Relaxed point defects in ZrGe2O6 (Pbcn)

Each is one defect in a periodic cell, named by the atoms that it adds and removes. Nearby atoms may have rearranged, and its site needn't be the most stable one. Unless it was free, the lattice is the bulk crystal's, which may come from another functional.

Ge in place of one O atom (Ge33O95Zr16, charge +5, atomic moments summing to 0.7 μB), loosely relaxed in r2SCAN:
144
Lattice="0 -10.5018 0 0 -5.2509 9.9298 -13.715 0 0" pbc="T T T"
O -8.116 -10.135 0.148
O -8.092 -4.872 0.138
O -12.506 -7.515 0.156
O -12.509 -2.271 0.183
O -1.151 -5.734 0.327
O -5.696 -3.082 0.344
O -5.725 -8.337 0.355
O -1.129 -0.481 0.44
O -10.457 -8.512 0.806
O -10.149 -5.87 0.774
O -10.398 -3.279 0.763
Ge -2.405 -1.785 0.831
O -10.176 -0.636 0.823
Ge -4.538 -9.636 0.873
Ge -2.361 -7.022 0.869
Ge -4.532 -4.411 0.861
Zr -0.055 -9.305 1.24
Zr -6.865 -6.727 1.218
Zr -0.015 -4.142 1.215
Zr -6.821 -1.498 1.222
Ge -9.183 -9.594 1.545
Ge -11.389 -6.956 1.548
Ge -11.346 -1.844 1.537
Ge -9.152 -4.362 1.599
O -3.575 -11.171 1.678
O -3.279 -8.554 1.679
O -3.567 -5.922 1.685
O -3.317 -3.305 1.671
O -8.062 -8.308 2.16
O -12.578 -5.714 2.159
O -8.017 -3.043 2.179
O -1.255 -2.395 2.231
O -5.619 -10.143 2.325
O -1.233 -7.544 2.312
O -5.611 -4.906 2.304
O -12.476 -11.025 2.447
O -8.099 -10.8 2.615
O -8.071 -5.565 2.639
O -12.369 -3.046 2.602
O -12.441 -8.221 2.703
O -5.707 -7.424 2.81
O -1.177 -4.83 2.815
O -5.686 -2.173 2.832
O -1.154 -10.045 2.866
O -10.36 -7.022 3.217
Ge -4.52 -11.358 3.347
Ge -4.529 -6.131 3.34
O -10.09 -4.483 3.307
Ge -2.404 -3.57 3.323
O -10.376 -1.763 3.332
O -10.243 -9.72 3.358
Ge -2.383 -8.729 3.357
Zr -0.424 -11.78 3.658
Zr -6.826 -8.965 3.71
Zr -0.069 -6.396 3.711
Zr -6.776 -3.793 3.712
O -3.181 -12.426 4.105
Ge -8.872 -11.448 4.094
Ge -11.496 -10.949 4.09
Ge -11.198 -8.31 4.107
Ge -9.113 -6.002 4.12
Ge -11.418 -3.576 4.109
O -3.575 -9.85 4.169
O -3.282 -7.222 4.155
O -3.593 -4.617 4.168
O -8.03 -7.384 4.638
O -7.917 -12.75 4.697
O -12.646 -4.728 4.683
O -5.624 -10.875 4.801
O -1.226 -8.262 4.802
O -5.631 -5.621 4.786
O -1.236 -3.01 4.785
O -12.395 -12.46 4.9
O -8.11 -10.121 5.124
O -12.476 -7.488 5.148
O -8.081 -4.84 5.16
O -1.139 -10.976 5.348
O -5.703 -8.328 5.31
O -1.202 -5.734 5.324
O -5.644 -3.089 5.31
O -10.28 -11.126 5.622
Ge -4.543 -9.651 5.825
O -10.424 -8.482 5.796
Ge -2.388 -7.041 5.834
O -10.181 -5.86 5.765
Ge -4.526 -4.425 5.844
O -10.501 -3.245 5.767
Ge -2.383 -12.304 5.87
Zr -6.852 -6.716 6.222
Zr -6.758 -12.014 6.28
Zr -0.123 -9.32 6.321
Zr -0.145 -4.186 6.287
O -3.268 -13.834 6.64
O -3.583 -11.184 6.646
Ge -9.16 -9.579 6.595
O -3.291 -8.567 6.636
O -3.596 -5.935 6.647
Ge -9.21 -4.366 6.604
Ge -11.381 -12.294 6.658
Ge -11.387 -6.946 6.654
O -12.585 -10.928 6.998
O -8.028 -13.574 7.132
O -7.998 -8.314 7.119
O -12.614 -5.699 7.161
O -1.249 -12.801 7.289
O -5.629 -10.17 7.283
O -1.251 -7.549 7.273
O -5.641 -4.901 7.28
O -8.153 -10.892 7.549
O -12.519 -13.482 7.582
O -12.496 -8.226 7.617
O -8.127 -5.61 7.611
O -5.659 -12.705 7.822
O -1.195 -10.038 7.81
O -5.699 -7.426 7.793
O -1.225 -4.848 7.866
O -10.162 -9.838 8.201
Ge -2.391 -13.993 8.345
O -10.462 -12.448 8.264
Ge -4.509 -11.361 8.33
Ge -2.406 -8.719 8.325
O -10.454 -7.2 8.278
Ge -4.548 -6.102 8.315
O -10.18 -4.583 8.253
Zr -6.865 -14.282 8.696
Zr -0.01 -11.658 8.681
Zr -6.834 -9.005 8.693
Zr -0.049 -6.419 8.736
Ge -11.377 -8.755 9.036
O -3.6 -15.094 9.142
Ge -11.403 -14.01 9.076
O -3.278 -12.465 9.132
Ge -9.191 -11.349 9.051
O -3.584 -9.847 9.129
O -3.302 -7.2 9.11
Ge -9.191 -6.117 9.063
O -8.03 -12.659 9.587
O -12.564 -10.057 9.559
O -8.018 -7.413 9.603
O -12.577 -15.296 9.677
O -1.264 -8.235 9.741
O -1.246 -13.501 9.774
O -5.622 -10.867 9.76
O -5.637 -5.609 9.765

Ge in place of one O atom (Ge33O95Zr16, charge -1, atomic moments summing to 0.8 μB), loosely relaxed in r2SCAN:
144
Lattice="0 -10.5018 0 0 -5.2509 9.9298 -13.715 0 0" pbc="T T T"
O -8.092 -10.155 0.088
O -12.539 -7.5 0.155
O -8.075 -4.885 0.201
O -12.501 -2.265 0.191
O -5.645 -8.325 0.294
O -1.161 -5.72 0.349
O -5.683 -3.094 0.335
O -1.146 -0.478 0.322
O -10.455 -8.437 0.632
O -10.169 -0.684 0.719
O -10.151 -5.872 0.787
O -10.45 -3.285 0.827
Ge -2.344 -1.773 0.843
Ge -4.512 -9.643 0.853
Ge -2.358 -7.021 0.857
Ge -4.519 -4.4 0.859
Zr -0.031 -9.366 1.203
Zr 0 -4.093 1.23
Zr -6.822 -6.718 1.258
Zr -6.841 -1.479 1.256
Ge -9.217 -9.581 1.394
Ge -11.383 -6.978 1.565
Ge -9.18 -4.364 1.618
Ge -11.373 -1.747 1.622
O -3.554 -11.18 1.657
O -3.271 -8.556 1.656
O -3.571 -5.919 1.669
O -3.276 -3.307 1.658
O -7.806 -8.332 1.989
O -12.546 -5.675 2.14
O -12.528 -10.923 2.198
O -8.008 -3.063 2.156
O -5.568 -10.139 2.311
O -1.278 -7.498 2.322
O -5.6 -4.888 2.316
O -1.251 -2.276 2.291
O -12.601 -8.148 2.601
O -7.886 -10.939 2.698
O -8.066 -5.562 2.658
O -12.506 -2.969 2.657
O -1.162 -10.045 2.802
O -5.663 -7.421 2.819
O -1.16 -4.788 2.808
O -5.657 -2.197 2.81
O -10.294 -7.15 3.133
Ge -4.507 -11.367 3.333
Ge -2.347 -8.741 3.34
Ge -4.517 -6.125 3.343
O -10.141 -4.548 3.289
Ge -2.362 -3.499 3.329
O -10.439 -1.948 3.279
Ge -9.674 -9.16 3.575
Zr -0.086 -11.702 3.725
Zr -6.903 -9.076 3.711
Zr -0.022 -6.363 3.694
Zr -6.831 -3.771 3.716
O -3.279 -12.483 4.136
Ge -9.091 -11.422 4.12
O -3.559 -9.846 4.15
Ge -11.782 -8.869 4.097
Ge -9.186 -6.041 4.092
Ge -11.382 -3.459 4.1
O -3.28 -7.217 4.157
O -3.568 -4.606 4.151
O -7.998 -7.357 4.618
O -12.566 -4.784 4.611
O -7.999 -12.742 4.662
O -12.816 -10.135 4.702
O -5.576 -10.904 4.796
O -1.247 -8.255 4.802
O -5.617 -5.618 4.796
O -1.244 -3.008 4.781
O -12.489 -12.751 5.132
O -12.512 -7.524 5.136
O -8.097 -4.862 5.135
O -1.234 -10.998 5.312
O -5.705 -8.347 5.298
O -1.162 -5.721 5.297
O -5.685 -3.094 5.3
O -7.876 -10.248 5.38
O -10.161 -5.911 5.742
Ge -2.38 -12.301 5.831
Ge -4.539 -9.652 5.812
Ge -2.352 -7.026 5.813
Ge -4.53 -4.408 5.818
O -10.447 -3.283 5.77
O -10.106 -11.179 5.869
O -10.435 -8.557 5.975
Zr -6.858 -11.977 6.227
Zr -6.848 -6.755 6.206
Zr -0.002 -4.12 6.192
Zr -0.119 -9.375 6.305
O -3.284 -13.821 6.628
Ge -11.383 -12.239 6.59
O -3.587 -11.187 6.641
O -3.286 -8.562 6.628
Ge -11.346 -7.058 6.584
O -3.576 -5.928 6.631
Ge -9.205 -4.384 6.579
Ge -9.167 -9.666 6.66
O -8.021 -13.588 7.126
O -12.607 -10.96 7.13
O -7.992 -8.325 7.149
O -12.554 -5.739 7.083
O -1.249 -12.79 7.274
O -5.604 -10.138 7.292
O -1.26 -7.529 7.278
O -5.621 -4.897 7.276
O -12.5 -13.491 7.588
O -8.114 -5.637 7.582
O -8.068 -10.865 7.71
O -12.528 -8.239 7.65
O -5.683 -12.672 7.782
O -1.231 -10.075 7.822
O -5.686 -7.426 7.788
O -1.148 -4.807 7.777
O -10.458 -12.448 8.248
O -10.161 -4.596 8.215
Ge -2.34 -14.005 8.299
Ge -4.515 -11.363 8.306
O -10.127 -9.843 8.328
Ge -2.387 -8.725 8.316
O -10.469 -7.215 8.28
Ge -4.529 -6.111 8.303
Zr -6.834 -14.247 8.684
Zr -0.027 -11.669 8.701
Zr -6.854 -9.036 8.706
Zr -13.694 -6.415 8.668
Ge -11.399 -13.983 9.003
Ge -9.192 -6.154 9.027
O -3.562 -15.103 9.108
O -3.271 -12.463 9.107
Ge -9.197 -11.378 9.096
O -3.575 -9.842 9.128
Ge -11.382 -8.745 9.081
O -3.292 -7.21 9.113
O -12.569 -15.292 9.575
O -8 -12.67 9.59
O -12.582 -10.043 9.594
O -8.006 -7.426 9.601
O -1.251 -8.246 9.748
O -1.251 -13.503 9.755
O -5.603 -10.871 9.755
O -5.613 -5.609 9.758

Ge in place of one Zr atom (Ge33O96Zr15, charge -2), loosely relaxed in r2SCAN:
144
Lattice="0 -10.5018 0 0 -5.2509 9.9298 -13.715 0 0" pbc="T T T"
O -12.355 -7.389 0.047
O -8.102 -10.136 0.179
O -8.107 -4.887 0.167
O -12.488 -2.275 0.19
O -5.716 -8.337 0.334
O -5.718 -3.086 0.34
O -1.208 -0.492 0.285
O -1.173 -5.682 0.362
Ge -4.517 -9.641 0.849
O -10.454 -8.562 0.829
O -10.131 -5.931 0.83
O -10.43 -3.297 0.812
Ge -2.355 -1.775 0.846
O -10.125 -0.686 0.831
Ge -2.319 -7.032 0.868
Ge -4.528 -4.4 0.856
Ge -0.013 -9.574 1.25
Zr -6.868 -6.733 1.242
Zr -0.012 -4.096 1.241
Zr -6.868 -1.476 1.242
Ge -9.22 -9.642 1.634
Ge -11.418 -7.034 1.615
Ge -9.21 -4.402 1.625
Ge -11.381 -1.776 1.635
O -3.611 -11.187 1.651
O -3.283 -8.562 1.654
O -3.606 -5.93 1.653
O -3.307 -3.296 1.671
O -8.022 -8.338 2.148
O -12.566 -5.687 2.122
O -8.019 -3.088 2.142
O -12.533 -10.996 2.195
O -5.634 -10.134 2.304
O -5.629 -4.885 2.316
O -1.25 -2.274 2.293
O -1.377 -7.389 2.433
O -12.466 -3.011 2.647
O -8.103 -10.86 2.661
O -12.475 -8.13 2.729
O -8.087 -5.605 2.659
O -5.718 -7.414 2.818
O -1.149 -4.765 2.826
O -5.717 -2.156 2.82
O -1.239 -10.13 2.889
Ge -4.523 -11.349 3.335
O -10.144 -9.827 3.313
Ge -2.319 -8.748 3.33
O -10.398 -7.198 3.3
Ge -4.514 -6.118 3.34
O -10.132 -4.575 3.305
Ge -2.341 -3.483 3.332
O -10.42 -1.97 3.299
Zr -0.044 -11.608 3.711
Zr -6.869 -9.019 3.723
Zr -13.708 -6.417 3.691
Zr -6.866 -3.767 3.721
O -3.295 -12.452 4.144
Ge -9.215 -11.356 4.113
O -3.609 -9.823 4.145
Ge -11.395 -8.713 4.107
Ge -9.199 -6.104 4.11
O -3.585 -4.58 4.144
Ge -11.389 -3.482 4.108
O -3.345 -7.235 4.194
O -8.02 -12.661 4.629
O -12.565 -10.026 4.646
O -8.01 -7.411 4.634
O -12.561 -4.792 4.619
O -5.641 -10.862 4.788
O -1.261 -8.258 4.822
O -5.629 -5.609 4.792
O -1.255 -2.973 4.782
O -12.481 -12.758 5.128
O -8.106 -10.135 5.141
O -8.098 -4.885 5.14
O -12.493 -7.514 5.169
O -1.156 -10.954 5.346
O -5.727 -8.338 5.307
O -1.172 -5.718 5.282
O -5.71 -3.083 5.295
Ge -2.347 -12.257 5.819
O -10.15 -11.166 5.781
Ge -4.527 -9.636 5.816
O -10.438 -8.535 5.787
Ge -2.344 -7.02 5.817
O -10.135 -5.918 5.792
Ge -4.522 -4.39 5.819
O -10.429 -3.291 5.77
Zr -6.872 -11.978 6.204
Zr -0.007 -9.359 6.22
Zr -6.865 -6.727 6.207
Zr -0.015 -4.109 6.194
O -3.3 -13.786 6.626
Ge -11.393 -12.272 6.596
O -3.603 -11.169 6.62
Ge -9.216 -9.642 6.594
O -3.308 -8.541 6.641
Ge -11.392 -7.007 6.593
O -3.588 -5.916 6.63
Ge -9.211 -4.387 6.595
O -8.009 -13.591 7.104
O -12.569 -10.972 7.131
O -8.026 -8.336 7.116
O -12.582 -5.702 7.063
O -1.244 -12.764 7.241
O -5.639 -10.134 7.271
O -1.258 -7.507 7.285
O -5.631 -4.883 7.272
O -12.475 -13.511 7.591
O -8.108 -10.861 7.621
O -12.482 -8.225 7.63
O -8.096 -5.612 7.623
O -5.729 -12.66 7.779
O -1.176 -10.042 7.792
O -5.719 -7.408 7.784
O -1.174 -4.773 7.766
O -10.389 -12.487 8.216
Ge -2.342 -13.962 8.307
Ge -4.538 -11.354 8.302
O -10.153 -9.831 8.269
Ge -2.348 -8.732 8.303
O -10.442 -7.202 8.269
Ge -4.522 -6.104 8.299
O -10.125 -4.572 8.267
Zr -6.87 -14.27 8.69
Zr -0.033 -11.668 8.725
Zr -6.872 -9.018 8.692
Zr -13.693 -6.352 8.705
O -3.593 -15.078 9.101
Ge -11.418 -14.004 9.083
O -3.341 -12.449 9.114
Ge -9.223 -11.371 9.072
O -3.604 -9.826 9.108
Ge -11.395 -8.734 9.08
O -3.319 -7.222 9.113
Ge -9.212 -6.1 9.076
O -12.491 -15.39 9.519
O -8.02 -12.667 9.595
O -12.587 -10.016 9.587
O -8.02 -7.409 9.594
O -1.262 -13.374 9.681
O -5.651 -10.855 9.754
O -1.271 -8.262 9.765
O -5.634 -5.608 9.752

Ge in place of one Zr atom (Ge33O96Zr15, charge -1, atomic moments summing to 0.9 μB), loosely relaxed in r2SCAN:
144
Lattice="0 -10.5018 0 0 -5.2509 9.9298 -13.715 0 0" pbc="T T T"
O -12.362 -7.374 0.046
O -8.109 -10.136 0.173
O -8.106 -4.885 0.164
O -12.482 -2.252 0.165
O -5.712 -8.334 0.336
O -5.713 -3.087 0.338
O -1.154 -0.483 0.333
O -1.169 -5.687 0.35
O -10.448 -8.551 0.817
O -10.137 -5.924 0.824
O -10.44 -3.294 0.812
O -10.146 -0.673 0.819
Ge -4.52 -9.637 0.856
Ge -2.318 -7.029 0.876
Ge -4.528 -4.399 0.861
Ge -2.356 -1.773 0.862
Ge -0.01 -9.685 1.243
Zr -6.868 -6.73 1.241
Zr -0.012 -4.097 1.241
Zr -6.868 -1.481 1.242
Ge -9.217 -9.638 1.626
Ge -11.419 -7.03 1.605
Ge -9.21 -4.401 1.622
Ge -11.381 -1.775 1.621
O -3.591 -11.175 1.663
O -3.289 -8.551 1.665
O -3.601 -5.924 1.658
O -3.296 -3.294 1.67
O -12.584 -10.987 2.149
O -8.024 -8.336 2.146
O -12.57 -5.69 2.132
O -8.024 -3.089 2.145
O -5.627 -10.135 2.31
O -5.631 -4.883 2.318
O -1.255 -2.251 2.318
O -1.375 -7.372 2.435
O -12.499 -8.2 2.649
O -8.108 -10.861 2.652
O -8.1 -5.611 2.656
O -12.478 -2.987 2.651
O -1.148 -10.041 2.806
O -5.72 -7.412 2.819
O -1.147 -4.753 2.828
O -5.714 -2.157 2.819
Ge -4.522 -11.354 3.339
O -10.153 -9.831 3.297
Ge -2.323 -8.73 3.324
O -10.439 -7.199 3.295
Ge -4.521 -6.114 3.342
O -10.143 -4.576 3.298
Ge -2.349 -3.48 3.342
O -10.44 -1.954 3.295
Zr -0.02 -11.641 3.744
Zr -6.868 -9.016 3.721
Zr -0.005 -6.408 3.695
Zr -6.869 -3.767 3.726
Ge -9.212 -11.355 4.108
O -3.577 -9.835 4.142
Ge -11.408 -8.723 4.08
Ge -9.211 -6.11 4.105
Ge -11.384 -3.485 4.108
O -3.297 -12.462 4.153
O -3.347 -7.234 4.194
O -3.581 -4.584 4.152
O -8.022 -12.66 4.629
O -12.572 -10.04 4.629
O -8.022 -7.412 4.631
O -12.564 -4.785 4.633
O -5.628 -10.86 4.793
O -1.265 -8.261 4.82
O -5.631 -5.607 4.796
O -1.25 -2.979 4.797
O -12.48 -12.759 5.131
O -8.107 -10.134 5.133
O -12.497 -7.515 5.142
O -8.108 -4.886 5.138
O -1.177 -10.961 5.303
O -5.722 -8.339 5.304
O -1.166 -5.721 5.293
O -5.708 -3.083 5.299
Ge -2.354 -12.272 5.832
O -10.152 -11.165 5.775
Ge -4.522 -9.638 5.816
O -10.448 -8.543 5.773
Ge -2.355 -7.019 5.814
O -10.147 -5.917 5.782
Ge -4.522 -4.389 5.826
O -10.431 -3.288 5.768
Zr -6.867 -11.98 6.207
Zr -0.009 -9.362 6.21
Zr -6.868 -6.729 6.205
Zr -0.015 -4.111 6.203
O -3.289 -13.794 6.639
Ge -11.383 -12.272 6.598
O -3.59 -11.169 6.63
Ge -9.215 -9.641 6.586
O -3.306 -8.539 6.644
Ge -11.384 -7.022 6.58
O -3.586 -5.915 6.637
Ge -9.215 -4.388 6.596
O -8.014 -13.592 7.108
O -12.574 -10.974 7.119
O -8.028 -8.335 7.113
O -12.561 -5.711 7.11
O -1.24 -12.766 7.27
O -5.629 -10.136 7.274
O -1.258 -7.506 7.281
O -5.63 -4.882 7.279
O -12.471 -13.515 7.591
O -8.107 -10.86 7.616
O -12.487 -8.231 7.615
O -8.11 -5.611 7.619
O -5.717 -12.662 7.782
O -1.173 -10.035 7.781
O -5.717 -7.407 7.785
O -1.165 -4.789 7.784
O -10.39 -12.485 8.218
Ge -2.329 -13.973 8.333
Ge -4.527 -11.359 8.307
O -10.156 -9.835 8.26
Ge -2.353 -8.733 8.305
O -10.441 -7.211 8.26
Ge -4.525 -6.103 8.304
O -10.159 -4.584 8.271
Zr -6.869 -14.267 8.692
Zr -0.018 -11.659 8.719
Zr -6.868 -9.019 8.687
Zr -0.002 -6.391 8.669
O -3.584 -15.082 9.115
Ge -11.414 -13.982 9.088
O -3.298 -12.449 9.117
Ge -9.216 -11.367 9.07
O -3.594 -9.826 9.114
Ge -11.389 -8.732 9.07
O -3.297 -7.204 9.118
Ge -9.214 -6.104 9.073
O -12.589 -15.293 9.606
O -8.018 -12.664 9.594
O -12.59 -10.005 9.585
O -8.024 -7.41 9.594
O -1.238 -13.448 9.762
O -5.638 -10.86 9.756
O -1.258 -8.236 9.761
O -5.629 -5.609 9.76
